Relaxed structures: R-3m CuRhO2(01-12) on I-4 ZnAl2Te4(100)

4 cells of CuRhO2(01-12) on 1 of ZnAl2Te4(100), with [01-1-1] along [010]; the film is strained by +0.8% and −3.7% in the plane and +1.0% along its normal. The learned potential PET-MAD placed the film on the substrate, for up to three pairs of terminations. DFT then relaxed up to 6 Å on each side of the interface, with the rest of the substrate held and the rest of the film rigid, and the same atoms of each slab alone.

The interface (12 Al, 36 Cu, 72 O, 36 Rh, 24 Te and 6 Zn atoms), relaxed in r2SCAN+rVV10:
186
Lattice="6.006 0 0 0 11.8358 0 0 0 56" pbc="T T F"
Te 4.556 7.337 7.463
Te 1.445 10.41 7.547
Al 5.968 8.815 8.968
Zn 3.402 6.426 9.491
Al 2.594 11.357 9.561
Te 1.428 1.603 10.569
Te 4.589 4.353 10.599
Te 1.482 7.556 10.799
Te 4.514 10.209 10.79
Zn 6.002 0.029 12.208
Al 3.015 2.972 12.2
Al 0.005 5.905 12.194
Te 4.437 7.488 13.608
Te 1.59 10.266 13.629
Te 4.572 1.57 13.785
Te 1.413 4.348 13.764
Al 3.003 0 15.198
Zn 3.003 5.918 15.198
Al 0 8.877 15.198
Te 1.434 1.57 16.611
Te 4.593 4.348 16.632
Te 1.569 7.488 16.788
Te 4.416 10.266 16.767
Zn 0 0 18.201
Al 3.003 2.959 18.201
Al 0 5.918 18.201
Te 4.437 7.488 19.614
Te 1.59 10.266 19.635
Te 4.572 1.57 19.791
Te 1.413 4.348 19.77
Al 3.079 11.746 21.137
Al 0.022 8.837 21.196
Zn 2.837 6.036 21.267
Te 1.743 1.673 22.456
Te 4.43 10.178 22.755
Te 1.543 7.685 22.95
Te 4.408 4.937 23.053
Zn 5.895 0.331 23.487
Al 3.145 3.027 24.349
Te 0.733 3.947 24.986
Al 0.139 6.502 24.95
Te 4.528 1.053 25.508
O 1.629 8.545 26.942
O 1.531 11.424 27.016
O 1.735 5.587 27.098
O 1.678 2.495 27.188
Rh 0.378 7.035 27.323
Rh 0.303 1.09 27.527
Rh 0.496 4.057 27.514
Rh 0.375 9.943 27.517
Cu 3.275 8.484 27.684
Cu 3.224 11.413 27.696
Cu 3.386 5.595 27.793
Cu 3.329 2.579 27.899
O 5.182 5.552 28.085
O 5.059 8.44 28.085
O 5.033 11.418 28.146
O 5.142 2.637 28.167
O 0.887 1.059 29.523
O 0.876 7.035 29.549
O 0.825 9.953 29.47
O 0.882 4.07 29.591
Cu 2.605 9.968 29.972
Cu 2.629 1.061 30.065
Rh 5.64 2.574 30.105
Cu 2.628 4.054 30.111
Rh 5.63 5.552 30.078
Cu 2.593 7.034 30.125
Rh 5.59 8.474 30.069
Rh 5.595 11.435 30.087
O 4.356 1.084 30.672
O 4.365 4.05 30.674
O 4.336 7.016 30.678
O 4.31 9.967 30.665
O 0.075 2.567 32.083
O 0.075 5.526 32.083
O 0.075 8.484 32.083
O 0.075 11.443 32.083
Rh 4.812 1.09 32.659
Cu 1.81 2.565 32.654
Rh 4.812 4.049 32.659
Cu 1.81 5.524 32.654
Rh 4.812 7.008 32.659
Cu 1.81 8.483 32.654
Rh 4.812 9.967 32.659
Cu 1.81 11.442 32.654
O 3.542 2.572 33.234
O 3.542 5.531 33.234
O 3.542 8.49 33.234
O 3.542 11.449 33.234
O 5.284 1.087 34.65
O 5.284 4.046 34.65
O 5.284 7.005 34.65
O 5.284 9.964 34.65
Cu 1.012 1.085 35.22
Rh 4.015 2.57 35.225
Cu 1.012 4.044 35.22
Rh 4.015 5.529 35.225
Cu 1.012 7.003 35.22
Rh 4.015 8.488 35.225
Cu 1.012 9.962 35.22
Rh 4.015 11.446 35.225
O 2.745 1.093 35.8
O 2.745 4.051 35.8
O 2.745 7.01 35.8
O 2.745 9.969 35.8
O 4.486 2.567 37.216
O 4.486 5.526 37.216
O 4.486 8.484 37.216
O 4.486 11.443 37.216
Rh 3.217 1.09 37.792
Cu 0.215 2.565 37.786
Rh 3.217 4.049 37.792
Cu 0.215 5.524 37.786
Rh 3.217 7.008 37.792
Cu 0.215 8.483 37.786
Rh 3.217 9.967 37.792
Cu 0.215 11.442 37.786
O 1.947 2.572 38.366
O 1.947 5.531 38.366
O 1.947 8.49 38.366
O 1.947 11.449 38.366
O 3.689 1.087 39.782
O 3.689 4.046 39.782
O 3.689 7.005 39.782
O 3.689 9.964 39.782
Cu 5.424 1.085 40.353
Rh 2.42 2.57 40.358
Cu 5.424 4.044 40.353
Rh 2.42 5.529 40.358
Cu 5.424 7.003 40.353
Rh 2.42 8.488 40.358
Cu 5.424 9.962 40.353
Rh 2.42 11.446 40.358
O 1.15 1.093 40.933
O 1.15 4.051 40.933
O 1.15 7.01 40.933
O 1.15 9.969 40.933
O 2.891 2.567 42.349
O 2.891 5.526 42.349
O 2.891 8.484 42.349
O 2.891 11.443 42.349
Rh 1.622 1.09 42.925
Cu 4.626 2.565 42.919
Rh 1.622 4.049 42.925
Cu 4.626 5.524 42.919
Rh 1.622 7.008 42.925
Cu 4.626 8.483 42.919
Rh 1.622 9.967 42.925
Cu 4.626 11.442 42.919
O 0.352 2.572 43.499
O 0.352 5.531 43.499
O 0.352 8.49 43.499
O 0.352 11.449 43.499
O 2.069 1.089 44.928
O 2.069 4.048 44.928
O 2.069 7.007 44.928
O 2.069 9.966 44.928
Rh 0.804 2.568 45.503
Rh 0.804 5.527 45.503
Rh 0.804 8.486 45.503
Rh 0.804 11.445 45.503
Cu 3.78 1.087 45.594
Cu 3.78 4.046 45.594
Cu 3.78 7.005 45.594
Cu 3.78 9.964 45.594
O 5.554 1.088 46.09
O 5.554 4.047 46.09
O 5.554 7.006 46.09
O 5.554 9.965 46.09
O 1.267 2.565 47.487
O 1.267 5.524 47.487
O 1.267 8.483 47.487
O 1.267 11.442 47.487
Cu 3.057 2.562 47.851
Cu 3.057 5.521 47.851
Cu 3.057 8.48 47.851
Cu 3.057 11.439 47.851
Rh 5.93 1.085 48.055
Rh 5.93 4.044 48.055
Rh 5.93 7.003 48.055
Rh 5.93 9.962 48.055
O 4.718 2.565 48.554
O 4.718 5.524 48.554
O 4.718 8.483 48.554
O 4.718 11.442 48.554

The strained slab of R-3m CuRhO2(01-12) alone (36 Cu, 72 O and 36 Rh atoms), relaxed in r2SCAN+rVV10:
144
Lattice="6.006 0 0 0 11.8358 0 0 0 34.56" pbc="T T F"
O 1.689 2.554 6.548
O 1.689 5.513 6.548
O 1.689 8.472 6.548
O 1.689 11.431 6.548
Rh 0.479 1.074 7.027
Rh 0.479 4.033 7.027
Rh 0.479 6.992 7.027
Rh 0.479 9.951 7.027
Cu 3.357 2.554 7.226
Cu 3.357 5.512 7.226
Cu 3.357 8.471 7.226
Cu 3.357 11.43 7.226
O 5.141 2.554 7.592
O 5.141 5.513 7.592
O 5.141 8.472 7.592
O 5.141 11.431 7.592
O 0.86 1.074 8.988
O 0.86 4.032 8.988
O 0.86 6.991 8.988
O 0.86 9.95 8.988
Cu 2.639 1.073 9.464
Cu 2.639 4.032 9.464
Cu 2.639 6.991 9.464
Cu 2.639 9.95 9.464
Rh 5.606 2.553 9.568
Rh 5.606 5.512 9.568
Rh 5.606 8.471 9.568
Rh 5.606 11.43 9.568
O 4.343 1.074 10.149
O 4.343 4.032 10.149
O 4.343 6.992 10.149
O 4.343 9.95 10.149
O 0.056 2.55 11.572
O 0.056 5.509 11.572
O 0.056 8.468 11.572
O 0.056 11.427 11.572
Rh 4.793 1.074 12.147
Cu 1.791 2.548 12.142
Rh 4.793 4.033 12.147
Cu 1.791 5.507 12.142
Rh 4.793 6.992 12.147
Cu 1.791 8.466 12.142
Rh 4.793 9.95 12.147
Cu 1.791 11.425 12.142
O 3.523 2.555 12.722
O 3.523 5.514 12.722
O 3.523 8.473 12.722
O 3.523 11.432 12.722
O 5.265 1.071 14.138
O 5.265 4.029 14.138
O 5.265 6.989 14.138
O 5.265 9.947 14.138
Cu 0.994 1.069 14.708
Rh 3.996 2.553 14.714
Cu 0.994 4.028 14.708
Rh 3.996 5.512 14.714
Cu 0.994 6.987 14.708
Rh 3.996 8.471 14.714
Cu 0.994 9.946 14.708
Rh 3.996 11.43 14.714
O 2.726 1.076 15.288
O 2.726 4.035 15.288
O 2.726 6.994 15.288
O 2.726 9.953 15.288
O 4.468 2.55 16.704
O 4.468 5.509 16.704
O 4.468 8.468 16.704
O 4.468 11.427 16.704
Rh 3.199 1.074 17.28
Cu 0.197 2.548 17.274
Rh 3.199 4.033 17.28
Cu 0.197 5.507 17.274
Rh 3.199 6.992 17.28
Cu 0.197 8.466 17.274
Rh 3.199 9.95 17.28
Cu 0.197 11.425 17.274
O 1.929 2.555 17.855
O 1.929 5.514 17.855
O 1.929 8.473 17.855
O 1.929 11.432 17.855
O 3.67 1.071 19.271
O 3.67 4.029 19.271
O 3.67 6.989 19.271
O 3.67 9.947 19.271
Cu 5.405 1.069 19.841
Rh 2.401 2.553 19.846
Cu 5.405 4.028 19.841
Rh 2.401 5.512 19.846
Cu 5.405 6.987 19.841
Rh 2.401 8.471 19.846
Cu 5.405 9.946 19.841
Rh 2.401 11.43 19.846
O 1.131 1.076 20.421
O 1.131 4.035 20.421
O 1.131 6.994 20.421
O 1.131 9.953 20.421
O 2.873 2.55 21.837
O 2.873 5.509 21.837
O 2.873 8.468 21.837
O 2.873 11.427 21.837
Rh 1.604 1.074 22.413
Cu 4.608 2.548 22.407
Rh 1.604 4.033 22.413
Cu 4.608 5.507 22.407
Rh 1.604 6.992 22.413
Cu 4.608 8.466 22.407
Rh 1.604 9.95 22.413
Cu 4.608 11.425 22.407
O 0.334 2.555 22.987
O 0.334 5.514 22.987
O 0.334 8.473 22.987
O 0.334 11.432 22.987
O 2.05 1.072 24.416
O 2.05 4.031 24.416
O 2.05 6.99 24.416
O 2.05 9.949 24.416
Rh 0.785 2.552 24.991
Rh 0.785 5.511 24.991
Rh 0.785 8.47 24.991
Rh 0.785 11.429 24.991
Cu 3.761 1.071 25.082
Cu 3.761 4.03 25.082
Cu 3.761 6.989 25.082
Cu 3.761 9.948 25.082
O 5.536 1.072 25.578
O 5.536 4.031 25.578
O 5.536 6.99 25.578
O 5.536 9.949 25.578
O 1.248 2.549 26.976
O 1.248 5.507 26.976
O 1.248 8.466 26.976
O 1.248 11.425 26.976
Cu 3.039 2.546 27.339
Cu 3.039 5.505 27.339
Cu 3.039 8.463 27.339
Cu 3.039 11.422 27.339
Rh 5.912 1.069 27.543
Rh 5.912 4.028 27.543
Rh 5.912 6.987 27.543
Rh 5.912 9.946 27.543
O 4.699 2.549 28.043
O 4.699 5.508 28.043
O 4.699 8.467 28.043
O 4.699 11.426 28.043
